Relaxed structures: Pnma Cr3C2(001) on P63mc CdSe(10-10)

8 cells of Cr3C2(001) on 4 of CdSe(10-10), with [2-10] along [2-42-3]; the film is strained by +2.8% and −2.1% in the plane and +0.0% along its normal. The learned potential PET-MAD placed the film on the substrate, for up to three pairs of terminations. DFT then relaxed up to 6 Å on each side of the interface, with the rest of the substrate held and the rest of the film rigid, and the same atoms of each slab alone.

The interface (64 C, 48 Cd, 96 Cr and 48 Se atoms), relaxed in r2SCAN+rVV10:
256
Lattice="8.6569 7.0487 0 -8.6569 7.0487 0 0 0 46.08" pbc="T T F"
Se -2.165 4.154 6.979
Se 2.163 4.154 6.979
Se -2.165 11.203 6.979
Se 2.163 11.203 6.979
Cd -6.49 6.536 7.816
Cd -2.161 6.535 7.816
Cd 2.167 6.535 7.816
Cd 6.496 6.535 7.816
Cd -4.328 3.524 8.327
Cd 0 3.524 8.327
Cd 4.329 3.524 8.327
Cd 0 10.572 8.327
Se 0.001 0.805 8.446
Se -4.327 7.853 8.446
Se 0.001 7.853 8.446
Se 4.329 7.853 8.446
Se -4.329 4.354 10.881
Se -0.001 4.354 10.881
Se 4.328 4.354 10.881
Se -0.001 11.402 10.881
Cd -4.328 7.003 10.966
Cd 0.001 7.003 10.966
Cd 4.329 7.003 10.966
Cd 0.001 14.052 10.966
Cd -2.164 3.523 12.158
Cd 2.164 3.523 12.158
Se -6.493 7.919 12.158
Se -2.164 7.919 12.158
Se 2.164 7.919 12.158
Se 6.493 7.919 12.158
Cd -2.164 10.571 12.158
Cd 2.164 10.571 12.158
Se -2.164 4.394 14.657
Se 2.164 4.394 14.657
Cd -6.493 7.047 14.657
Cd -2.164 7.047 14.657
Cd 2.164 7.047 14.657
Cd 6.493 7.047 14.657
Se -2.164 11.443 14.657
Se 2.164 11.443 14.657
Se 0 0.87 15.907
Cd 0 3.523 15.907
Se -4.329 7.919 15.907
Se 0 7.919 15.907
Se 4.329 7.919 15.907
Cd -4.329 10.571 15.907
Cd 0 10.571 15.907
Cd 4.329 10.571 15.907
Se -4.329 4.394 18.406
Se 0 4.394 18.406
Se 4.328 4.394 18.406
Cd -4.329 7.047 18.406
Cd 0 7.047 18.406
Cd 4.329 7.047 18.406
Se 0 11.443 18.406
Cd 0 14.096 18.406
Cd -2.164 3.523 19.656
Cd 2.164 3.523 19.656
Se -6.493 7.919 19.656
Se -2.164 7.919 19.656
Se 2.164 7.919 19.656
Se 6.493 7.919 19.656
Cd -2.164 10.571 19.656
Cd 2.164 10.571 19.656
Se -2.164 4.394 22.155
Se 2.164 4.394 22.155
Cd -6.493 7.047 22.155
Cd -2.164 7.047 22.155
Cd 2.164 7.047 22.155
Cd 6.493 7.047 22.155
Se -2.164 11.443 22.155
Se 2.164 11.443 22.155
Se 0.018 0.919 23.329
Cd 0.003 3.533 23.292
Cd 4.328 3.558 23.346
Cd 4.32 10.293 23.285
Cd 0.006 10.506 23.291
Se -4.325 7.935 23.39
Se -0.015 7.881 23.504
Se 4.328 7.711 23.6
Se -0.066 11.673 25.65
Cd 0.09 0.211 25.827
Se -4.485 4.269 25.796
Se 0.098 4.34 25.781
Cd -4.256 6.896 25.765
Se 4.249 4.131 25.878
Cd 0.031 6.96 25.985
Cd -2.185 4.014 27.11
Cd 4.311 6.521 27.124
Cd -2.067 10.997 27.174
Se 6.737 8.08 27.319
Cd 1.938 11.226 27.296
Cd 2.078 3.556 27.387
Se -6.352 7.612 27.398
Se 1.856 8.353 27.528
Se -2.268 7.123 27.552
Cr -0.204 0.875 29.283
Cr -2.208 2.612 29.389
Cr -4.41 4.417 29.374
Cr 3.147 5.282 29.425
Cr -6.606 6.155 29.353
Cr 0.986 7.034 29.443
Cr -1.215 8.819 29.351
Cr -2.032 5.341 29.531
Cr -4.172 7.022 29.545
Cr 3.332 7.855 29.547
Cr -3.353 10.612 29.466
Cr 0.109 3.481 29.557
Cr 5.541 6.099 29.591
Cr -6.396 8.809 29.552
Cr 1.192 9.626 29.559
Cr -0.983 11.405 29.605
C 4.559 9.569 29.828
C 2.366 11.303 29.816
C 0.205 13.091 29.834
C 3.452 3.407 29.906
C 1.291 5.156 29.87
C -0.848 6.968 29.963
C -3.005 8.756 29.978
C 6.739 7.831 30.069
C 0.818 2.115 30.803
C -1.347 3.883 30.811
C -3.489 5.654 30.8
C 4.088 6.524 30.845
C -5.673 7.382 30.781
C 1.918 8.293 30.846
C -0.239 10.063 30.837
C -2.405 11.818 30.874
Cr -0.198 5.487 31.122
Cr 7.427 6.359 31.141
Cr 5.19 8.147 31.117
Cr -4.529 8.999 31.123
Cr 3.088 9.902 31.1
Cr 0.921 11.675 31.117
Cr 1.965 3.744 31.155
Cr -2.368 7.279 31.156
Cr -3.23 3.697 31.412
Cr -5.389 5.45 31.418
Cr -7.567 7.229 31.425
Cr -1.05 1.96 31.466
Cr 4.321 4.582 31.486
Cr 2.18 6.328 31.46
Cr 0.004 8.13 31.453
Cr -2.133 9.871 31.478
C 4.057 8.907 32.645
C 1.912 10.671 32.632
C 2.975 2.732 32.665
C 0.803 4.497 32.668
C -1.365 6.249 32.68
C 6.214 7.126 32.695
C -3.535 8 32.687
C -0.257 12.424 32.663
Cr 0.982 2.331 32.902
Cr -1.198 4.103 32.904
Cr -3.363 5.843 32.887
Cr 4.225 6.748 32.91
Cr -5.526 7.601 32.886
Cr 2.055 8.507 32.892
Cr -0.092 10.275 32.909
Cr -2.269 12.038 32.912
Cr 2.609 4.572 33.444
Cr 0.44 6.331 33.438
Cr 8.02 7.213 33.44
Cr -1.714 8.096 33.439
Cr 5.856 8.967 33.437
Cr -3.882 9.848 33.434
Cr 3.688 10.722 33.442
Cr 1.533 12.484 33.441
C -0.802 2.301 33.718
C -2.972 4.056 33.716
C 4.604 4.938 33.724
C -5.131 5.816 33.718
C 2.444 6.71 33.717
C -7.291 7.584 33.713
C 0.285 8.472 33.715
C -1.88 10.231 33.714
Cr 2.704 2.369 34.864
Cr 0.54 4.131 34.864
Cr -1.624 5.893 34.864
Cr 5.95 6.774 34.864
Cr -3.789 7.655 34.864
Cr 3.786 8.536 34.864
Cr 1.622 10.298 34.864
Cr -0.542 12.061 34.864
Cr 0.381 1.562 35.241
Cr -1.783 3.324 35.241
Cr -3.947 5.086 35.241
Cr 3.627 5.967 35.241
Cr -6.112 6.849 35.241
Cr 1.463 7.73 35.241
Cr -0.701 9.492 35.241
Cr -2.865 11.254 35.241
C 2.444 4.315 35.463
C 0.279 6.077 35.463
C 7.854 6.958 35.463
C -1.885 7.839 35.463
C 5.69 8.72 35.463
C -4.049 9.601 35.463
C 3.526 10.483 35.463
C 1.361 12.245 35.463
C -0.373 2.88 36.591
C -2.537 4.642 36.591
C 5.038 5.523 36.591
C -4.701 6.404 36.591
C 2.873 7.285 36.591
C -6.866 8.167 36.591
C 0.709 9.048 36.591
C -1.455 10.81 36.591
Cr 3.862 3.888 36.826
Cr 1.697 5.65 36.826
Cr -0.467 7.412 36.826
Cr 7.108 8.293 36.826
Cr -2.631 9.175 36.826
Cr 4.944 10.056 36.826
Cr 2.78 11.818 36.826
Cr 0.615 13.58 36.826
Cr 1.556 3.105 37.029
Cr -0.608 4.867 37.029
Cr 6.967 5.748 37.029
Cr -2.772 6.629 37.029
Cr 4.803 7.511 37.029
Cr -4.936 8.392 37.029
Cr 2.639 9.273 37.029
Cr 0.474 11.035 37.029
C -0.284 0.604 38.4
C -2.449 2.366 38.4
C -4.613 4.128 38.4
C 2.962 5.009 38.4
C -6.777 5.89 38.4
C 0.798 6.771 38.4
C -1.366 8.534 38.4
C -3.531 10.296 38.4
Cr -0.501 2.732 38.58
Cr -2.666 4.495 38.58
Cr 4.909 5.376 38.58
Cr -4.83 6.257 38.58
Cr 2.745 7.138 38.58
Cr -6.994 8.019 38.58
Cr 0.581 8.9 38.58
Cr -1.584 10.662 38.58
Cr 3.249 3.031 38.956
Cr 1.085 4.793 38.956
Cr -1.079 6.556 38.956
Cr 6.495 7.437 38.956
Cr -3.244 8.318 38.956
Cr 4.331 9.199 38.956
Cr 2.167 10.961 38.956
Cr 0.003 12.723 38.956
C 1.337 2.835 39.12
C -0.827 4.597 39.12
C -2.991 6.359 39.12
C 4.584 7.24 39.12
C -5.155 8.121 39.12
C 2.42 9.002 39.12
C 0.255 10.764 39.12
C -1.909 12.527 39.12

The strained slab of Pnma Cr3C2(001) alone (64 C and 96 Cr atoms), relaxed in r2SCAN+rVV10:
160
Lattice="8.6569 7.0487 0 -8.6569 7.0487 0 0 0 23.04" pbc="T T F"
Cr -0.056 0.919 6.682
Cr -2.22 2.681 6.682
Cr -4.384 4.443 6.683
Cr 3.191 5.324 6.682
Cr -6.548 6.205 6.682
Cr 1.026 7.086 6.682
Cr -1.138 8.849 6.683
Cr -3.302 10.611 6.682
Cr 0.098 3.456 6.862
Cr -2.066 5.218 6.862
Cr 5.509 6.099 6.862
Cr -4.231 6.981 6.862
Cr 3.345 7.862 6.862
Cr -6.394 8.743 6.862
Cr 1.18 9.624 6.862
Cr -0.984 11.386 6.862
C 3.453 3.388 7.073
C 1.289 5.15 7.073
C -0.876 6.912 7.073
C 6.699 7.793 7.073
C -3.04 8.674 7.073
C 4.535 9.555 7.073
C 2.371 11.317 7.073
C 0.206 13.08 7.073
C 0.836 2.116 8.113
C -1.328 3.878 8.113
C -3.492 5.64 8.113
C 4.083 6.521 8.113
C -5.656 7.403 8.113
C 1.919 8.284 8.113
C -0.246 10.046 8.113
C -2.41 11.808 8.113
Cr 1.989 3.739 8.363
Cr -0.175 5.502 8.363
Cr 7.399 6.383 8.363
Cr -2.34 7.264 8.363
Cr 5.236 8.145 8.363
Cr -4.504 9.026 8.363
Cr 3.071 9.907 8.363
Cr 0.907 11.669 8.363
Cr -1.08 1.912 8.7
Cr -3.244 3.674 8.7
Cr 4.33 4.555 8.7
Cr -5.409 5.436 8.7
Cr 2.166 6.317 8.7
Cr -7.573 7.198 8.7
Cr 0.002 8.079 8.7
Cr -2.163 9.842 8.7
C 2.99 2.74 9.894
C 0.826 4.502 9.894
C -1.339 6.265 9.894
C 6.236 7.146 9.894
C -3.503 8.027 9.894
C 4.072 8.908 9.894
C 1.908 10.67 9.894
C -0.257 12.432 9.894
Cr 0.985 2.337 10.159
Cr -1.179 4.1 10.159
Cr -3.344 5.862 10.159
Cr 4.231 6.742 10.159
Cr -5.508 7.624 10.159
Cr 2.067 8.505 10.159
Cr -0.097 10.267 10.159
Cr -2.261 12.029 10.159
Cr 2.61 4.551 10.698
Cr 0.446 6.313 10.698
Cr 8.021 7.194 10.698
Cr -1.718 8.075 10.698
Cr 5.856 8.956 10.698
Cr -3.883 9.837 10.698
Cr 3.692 10.718 10.698
Cr 1.528 12.48 10.698
C -0.798 2.296 10.967
C -2.962 4.058 10.967
C 4.613 4.939 10.967
C -5.126 5.82 10.967
C 2.449 6.701 10.967
C -7.29 7.582 10.967
C 0.285 8.463 10.967
C -1.88 10.226 10.967
Cr 2.709 2.367 12.117
Cr 0.544 4.129 12.117
Cr -1.62 5.891 12.117
Cr 5.955 6.772 12.117
Cr -3.784 7.653 12.117
Cr 3.791 8.534 12.117
Cr 1.627 10.297 12.117
Cr -0.538 12.059 12.117
Cr 0.386 1.56 12.494
Cr -1.779 3.322 12.494
Cr -3.943 5.085 12.494
Cr 3.632 5.966 12.494
Cr -6.107 6.847 12.494
Cr 1.468 7.728 12.494
Cr -0.696 9.49 12.494
Cr -2.861 11.252 12.494
C 2.448 4.313 12.716
C 0.284 6.075 12.716
C 7.859 6.957 12.716
C -1.88 7.838 12.716
C 5.695 8.719 12.716
C -4.045 9.6 12.716
C 3.53 10.481 12.716
C 1.366 12.243 12.716
C -0.368 2.878 13.844
C -2.533 4.641 13.844
C 5.042 5.522 13.844
C -4.697 6.403 13.844
C 2.878 7.284 13.844
C -6.861 8.165 13.844
C 0.714 9.046 13.844
C -1.45 10.808 13.844
Cr 3.866 3.886 14.079
Cr 1.702 5.649 14.079
Cr -0.462 7.411 14.079
Cr 7.113 8.292 14.079
Cr -2.626 9.173 14.079
Cr 4.948 10.054 14.079
Cr 2.784 11.816 14.079
Cr 0.62 13.578 14.079
Cr 1.561 3.103 14.281
Cr -0.603 4.866 14.281
Cr 6.971 5.747 14.281
Cr -2.767 6.628 14.281
Cr 4.807 7.509 14.281
Cr -4.932 8.39 14.281
Cr 2.643 9.271 14.281
Cr 0.479 11.033 14.281
C -0.28 0.602 15.652
C -2.444 2.364 15.652
C -4.608 4.126 15.652
C 2.967 5.008 15.652
C -6.772 5.889 15.652
C 0.802 6.77 15.652
C -1.362 8.532 15.652
C -3.526 10.294 15.652
Cr -0.497 2.731 15.833
Cr -2.661 4.493 15.833
Cr 4.914 5.374 15.833
Cr -4.825 6.255 15.833
Cr 2.75 7.136 15.833
Cr -6.989 8.017 15.833
Cr 0.585 8.898 15.833
Cr -1.579 10.66 15.833
Cr 3.254 3.029 16.209
Cr 1.089 4.792 16.209
Cr -1.075 6.554 16.209
Cr 6.5 7.435 16.209
Cr -3.239 8.316 16.209
Cr 4.336 9.197 16.209
Cr 2.171 10.959 16.209
Cr 0.007 12.722 16.209
C 1.342 2.833 16.373
C -0.822 4.595 16.373
C -2.986 6.357 16.373
C 4.588 7.238 16.373
C -5.151 8.119 16.373
C 2.424 9.001 16.373
C 0.26 10.763 16.373
C -1.904 12.525 16.373

The interface (64 C, 48 Cd, 96 Cr and 48 Se atoms), relaxed in r2SCAN+rVV10:
256
Lattice="8.6569 7.0487 0 -8.6569 7.0487 0 0 0 46.08" pbc="T T F"
Se -2.165 4.154 7.046
Se 2.163 4.154 7.046
Se -2.165 11.203 7.046
Se 2.163 11.203 7.046
Cd -6.49 6.536 7.883
Cd -2.161 6.535 7.883
Cd 2.167 6.535 7.883
Cd 6.496 6.535 7.883
Cd -4.328 3.524 8.395
Cd 0 3.524 8.395
Cd 4.329 3.524 8.395
Cd 0 10.572 8.395
Se 0.001 0.805 8.514
Se -4.327 7.853 8.514
Se 0.001 7.853 8.514
Se 4.329 7.853 8.514
Se -4.329 4.354 10.948
Se -0.001 4.354 10.948
Se 4.328 4.354 10.948
Se -0.001 11.402 10.948
Cd -4.328 7.003 11.034
Cd 0.001 7.003 11.034
Cd 4.329 7.003 11.034
Cd 0.001 14.052 11.034
Cd -2.164 3.523 12.226
Cd 2.164 3.523 12.226
Se -6.493 7.919 12.226
Se -2.164 7.919 12.226
Se 2.164 7.919 12.226
Se 6.493 7.919 12.226
Cd -2.164 10.571 12.226
Cd 2.164 10.571 12.226
Se -2.164 4.394 14.725
Se 2.164 4.394 14.725
Cd -6.493 7.047 14.725
Cd -2.164 7.047 14.725
Cd 2.164 7.047 14.725
Cd 6.493 7.047 14.725
Se -2.164 11.443 14.725
Se 2.164 11.443 14.725
Se 0 0.87 15.975
Cd 0 3.523 15.975
Se -4.329 7.919 15.975
Se 0 7.919 15.975
Se 4.329 7.919 15.975
Cd -4.329 10.571 15.975
Cd 0 10.571 15.975
Cd 4.329 10.571 15.975
Se -4.329 4.394 18.474
Se 0 4.394 18.474
Se 4.328 4.394 18.474
Cd -4.329 7.047 18.474
Cd 0 7.047 18.474
Cd 4.329 7.047 18.474
Se 0 11.443 18.474
Cd 0 14.096 18.474
Cd -2.164 3.523 19.723
Cd 2.164 3.523 19.723
Se -6.493 7.919 19.723
Se -2.164 7.919 19.723
Se 2.164 7.919 19.723
Se 6.493 7.919 19.723
Cd -2.164 10.571 19.723
Cd 2.164 10.571 19.723
Se -2.164 4.394 22.222
Se 2.164 4.394 22.222
Cd -6.493 7.047 22.222
Cd -2.164 7.047 22.222
Cd 2.164 7.047 22.222
Cd 6.493 7.047 22.222
Se -2.164 11.443 22.222
Se 2.164 11.443 22.222
Se -4.34 7.917 23.401
Se 4.31 7.929 23.446
Cd -4.321 10.535 23.382
Cd 4.331 10.554 23.383
Cd -0.009 3.436 23.451
Se 0.003 7.947 23.466
Cd -0.004 10.62 23.537
Se 0.001 0.792 23.593
Se -4.363 4.398 25.839
Se 4.474 4.515 25.789
Cd -4.306 7.025 25.878
Cd -0.24 7.015 25.938
Cd 4.187 7.114 25.941
Se 0.007 4.354 25.973
Se 0.237 11.482 26.05
Cd 0.001 0.072 26.226
Se -2.295 8.36 26.87
Cd 2.356 3.591 26.966
Se 6.311 8.21 27.067
Cd 2.362 10.169 27.141
Cd -2.237 3.899 27.319
Se -6.307 7.955 27.293
Cd -2.089 11.068 27.344
Se 1.958 7.361 27.37
C 4.796 5.477 29.308
C -2.779 6.324 29.35
C 0.426 1.935 29.404
Cr -1.451 2.112 29.438
C 2.617 3.717 29.351
C -4.949 4.591 29.368
Cr 2.884 5.722 29.393
Cr 5.11 7.434 29.412
C -0.604 8.095 29.446
Cr -2.493 8.237 29.401
C 1.543 9.877 29.426
Cr 0.693 3.917 29.472
Cr -4.714 6.544 29.452
C 6.985 7.184 29.519
Cr -0.364 10.096 29.508
Cr 1.8 11.852 29.53
Cr 1.254 7.968 29.793
Cr -6.358 8.826 29.776
Cr -3.098 4.475 29.864
Cr -0.929 6.196 29.895
Cr -8.505 7.075 29.914
Cr 3.41 9.775 29.899
Cr -4.191 10.649 29.869
Cr -2.015 12.344 29.853
C -1.154 4.088 30.137
C 1.012 5.856 30.114
C -6.558 6.738 30.148
C -4.35 8.504 30.124
C 5.342 9.398 30.128
C -2.25 10.26 30.116
C -0.076 12.046 30.109
C 3.271 7.617 30.163
Cr 0.295 2.184 31.432
Cr 2.425 3.929 31.397
Cr -5.129 4.854 31.441
Cr 4.594 5.73 31.404
Cr -2.986 6.596 31.425
Cr -0.799 8.336 31.441
Cr 1.346 10.074 31.447
Cr 6.743 7.452 31.465
Cr -2.042 2.972 31.622
Cr 0.132 4.725 31.639
Cr 2.284 6.508 31.615
Cr -5.29 7.4 31.623
Cr 4.465 8.273 31.64
Cr -3.132 9.147 31.62
Cr -0.959 10.887 31.637
Cr 1.206 12.653 31.66
C 0.013 0.212 31.909
C 2.183 1.982 31.904
C 4.339 3.754 31.873
C -3.225 4.623 31.888
C 6.494 5.491 31.896
C -1.069 6.372 31.892
C 1.105 8.132 31.912
C 3.265 9.921 31.898
C -0.62 3.393 32.997
C 1.546 5.154 32.987
C -6.03 6.042 33
C 3.704 6.918 32.995
C -3.87 7.804 32.995
C 5.874 8.69 33.008
C -1.706 9.559 32.993
C 0.456 11.308 32.999
Cr -3.977 3.287 33.233
Cr -1.815 5.042 33.228
Cr 0.351 6.792 33.228
Cr -7.22 7.685 33.232
Cr 2.525 8.56 33.228
Cr -5.05 9.454 33.221
Cr -2.907 11.21 33.224
Cr -0.737 12.967 33.235
Cr -0.872 1.436 33.567
Cr 1.291 3.202 33.571
Cr 3.454 4.963 33.554
Cr -4.121 5.853 33.572
Cr 5.61 6.727 33.576
Cr -1.961 7.605 33.567
Cr 0.2 9.36 33.583
Cr 2.37 11.126 33.571
C -2.778 4.006 34.757
C -0.614 5.768 34.757
C 1.55 7.53 34.757
C -6.025 8.412 34.757
C 3.714 9.293 34.757
C -3.86 10.174 34.757
C -1.696 11.936 34.757
C 0.468 13.698 34.757
Cr -0.78 3.609 35.014
Cr 1.385 5.371 35.014
Cr -6.19 6.252 35.014
Cr 3.549 7.133 35.014
Cr -4.026 8.014 35.014
Cr 5.713 8.895 35.014
Cr -1.862 9.776 35.014
Cr 0.303 11.538 35.014
Cr 0.839 1.43 35.547
Cr 3.003 3.192 35.547
Cr -4.571 4.073 35.547
Cr 5.168 4.954 35.547
Cr -2.407 5.835 35.547
Cr 7.332 6.716 35.547
Cr -0.243 7.598 35.547
Cr 1.921 9.36 35.547
C -1.157 1.807 35.809
C 1.007 3.569 35.809
C 3.171 5.331 35.809
C -4.404 6.212 35.809
C 5.335 7.093 35.809
C -2.24 7.974 35.809
C -0.075 9.736 35.809
C 2.089 11.499 35.809
Cr -2.49 3.61 36.993
Cr -0.326 5.372 36.993
Cr 1.839 7.134 36.993
Cr -5.736 8.015 36.993
Cr 4.003 8.896 36.993
Cr -3.572 9.778 36.993
Cr -1.408 11.54 36.993
Cr 0.756 13.302 36.993
Cr -0.151 2.811 37.384
Cr 2.013 4.573 37.384
Cr -5.562 5.454 37.384
Cr 4.177 6.335 37.384
Cr -3.398 7.217 37.384
Cr 6.341 8.098 37.384
Cr -1.234 8.979 37.384
Cr 0.931 10.741 37.384
C 0.998 1.182 37.589
C 3.162 2.944 37.589
C -4.413 3.825 37.589
C 5.326 4.706 37.589
C -2.249 5.587 37.589
C 7.49 6.468 37.589
C -0.085 7.349 37.589
C 2.08 9.112 37.589
C -1.623 2.451 38.621
C 0.541 4.213 38.621
C 2.705 5.975 38.621
C -4.869 6.857 38.621
C 4.87 7.738 38.621
C -2.705 8.619 38.621
C -0.541 10.381 38.621
C 1.623 12.143 38.621
Cr -0.41 0.746 38.864
Cr 1.755 2.508 38.864
Cr 3.919 4.27 38.864
Cr -3.656 5.152 38.864
Cr 6.083 6.032 38.864
Cr -1.492 6.914 38.864
Cr 0.673 8.676 38.864
Cr 2.837 10.438 38.864
Cr -1.36 4.38 39.032
Cr 0.804 6.143 39.032
Cr -6.771 7.024 39.032
Cr 2.968 7.905 39.032
Cr -4.607 8.786 39.032
Cr 5.132 9.667 39.032
Cr -2.442 10.548 39.032
Cr -0.278 12.31 39.032

The strained slab of Pnma Cr3C2(001) alone (64 C and 96 Cr atoms), relaxed in r2SCAN+rVV10:
160
Lattice="8.6569 7.0487 0 -8.6569 7.0487 0 0 0 23.04" pbc="T T F"
C 0.437 1.979 6.716
C 2.601 3.741 6.716
C -4.973 4.622 6.716
C 4.766 5.503 6.716
C -2.809 6.384 6.716
C 6.93 7.265 6.716
C -0.645 8.146 6.716
C 1.519 9.908 6.716
Cr -1.46 2.164 6.857
Cr 0.705 3.926 6.857
Cr 2.869 5.688 6.857
Cr -4.706 6.569 6.857
Cr 5.033 7.45 6.857
Cr -2.542 8.332 6.857
Cr -0.378 10.094 6.857
Cr 1.787 11.856 6.857
Cr 0.12 0.097 7.214
Cr 2.285 1.859 7.214
Cr 4.449 3.621 7.214
Cr -3.126 4.503 7.214
Cr 6.613 5.384 7.214
Cr -0.962 6.265 7.214
Cr 1.202 8.027 7.214
Cr 3.367 9.789 7.214
C -1.18 4.157 7.419
C 0.985 5.919 7.419
C -6.59 6.8 7.419
C 3.149 7.681 7.419
C -4.426 8.562 7.419
C 5.313 9.443 7.419
C -2.262 10.325 7.419
C -0.097 12.087 7.419
Cr 0.253 2.207 8.783
Cr 2.417 3.969 8.783
Cr -5.158 4.85 8.783
Cr 4.581 5.731 8.783
Cr -2.993 6.612 8.783
Cr 6.746 7.493 8.783
Cr -0.829 8.374 8.783
Cr 1.335 10.137 8.783
Cr -2.059 3.003 8.969
Cr 0.105 4.765 8.969
Cr 2.269 6.527 8.969
Cr -5.305 7.408 8.969
Cr 4.434 8.29 8.969
Cr -3.141 9.171 8.969
Cr -0.977 10.933 8.969
Cr 1.187 12.695 8.969
C 0.005 0.237 9.226
C 2.169 2 9.226
C 4.333 3.762 9.226
C -3.242 4.643 9.226
C 6.497 5.524 9.226
C -1.077 6.405 9.226
C 1.087 8.167 9.226
C 3.251 9.929 9.226
C -0.642 3.428 10.329
C 1.522 5.19 10.329
C -6.053 6.071 10.329
C 3.686 6.952 10.329
C -3.889 7.833 10.329
C 5.85 8.714 10.329
C -1.724 9.595 10.329
C 0.44 11.357 10.329
Cr -3.995 3.314 10.562
Cr -1.831 5.076 10.562
Cr 0.333 6.838 10.562
Cr -7.242 7.72 10.562
Cr 2.497 8.601 10.562
Cr -5.077 9.482 10.562
Cr -2.913 11.244 10.562
Cr -0.749 13.006 10.562
Cr -0.899 1.474 10.922
Cr 1.265 3.236 10.922
Cr 3.429 4.998 10.922
Cr -4.146 5.88 10.922
Cr 5.593 6.761 10.922
Cr -1.982 7.642 10.922
Cr 0.183 9.404 10.922
Cr 2.347 11.166 10.922
C -2.804 4.049 12.092
C -0.64 5.811 12.092
C -8.214 6.692 12.092
C 1.525 7.573 12.092
C -6.05 8.454 12.092
C 3.689 9.335 12.092
C -3.886 10.217 12.092
C -1.722 11.979 12.092
Cr -0.805 3.651 12.35
Cr 1.359 5.414 12.35
Cr -6.216 6.295 12.35
Cr 3.523 7.176 12.35
Cr -4.051 8.057 12.35
Cr 5.688 8.938 12.35
Cr -1.887 9.819 12.35
Cr 0.277 11.581 12.35
Cr 0.813 1.473 12.883
Cr 2.978 3.235 12.883
Cr -4.597 4.116 12.883
Cr 5.142 4.997 12.883
Cr -2.433 5.878 12.883
Cr 7.306 6.759 12.883
Cr -0.269 7.64 12.883
Cr 1.895 9.402 12.883
C -1.183 1.85 13.145
C 0.981 3.612 13.145
C 3.145 5.374 13.145
C -4.429 6.255 13.145
C 5.31 7.136 13.145
C -2.265 8.017 13.145
C -0.101 9.779 13.145
C 2.063 11.541 13.145
Cr -2.515 3.653 14.329
Cr -0.351 5.415 14.329
Cr 1.813 7.177 14.329
Cr -5.762 8.058 14.329
Cr 3.977 8.939 14.329
Cr -3.598 9.82 14.329
Cr -1.433 11.583 14.329
Cr 0.731 13.345 14.329
Cr -0.177 2.854 14.72
Cr 1.987 4.616 14.72
Cr -5.588 5.497 14.72
Cr 4.151 6.378 14.72
Cr -3.423 7.26 14.72
Cr 6.316 8.141 14.72
Cr -1.259 9.022 14.72
Cr 0.905 10.784 14.72
C 0.972 1.225 14.925
C 3.136 2.987 14.925
C -4.439 3.868 14.925
C 5.3 4.749 14.925
C -2.274 5.63 14.925
C 7.465 6.511 14.925
C -0.11 7.392 14.925
C 2.054 9.155 14.925
C -1.649 2.494 15.957
C 0.516 4.256 15.957
C 2.68 6.018 15.957
C -4.895 6.899 15.957
C 4.844 7.78 15.957
C -2.731 8.662 15.957
C -0.566 10.424 15.957
C 1.598 12.186 15.957
Cr -0.435 0.789 16.2
Cr 1.729 2.551 16.2
Cr 3.893 4.313 16.2
Cr -3.682 5.194 16.2
Cr 6.058 6.075 16.2
Cr -1.517 6.957 16.2
Cr 0.647 8.719 16.2
Cr 2.811 10.481 16.2
Cr -1.386 4.423 16.368
Cr 0.778 6.186 16.368
Cr -6.797 7.067 16.368
Cr 2.942 7.948 16.368
Cr -4.632 8.829 16.368
Cr 5.107 9.71 16.368
Cr -2.468 10.591 16.368
Cr -0.304 12.353 16.368
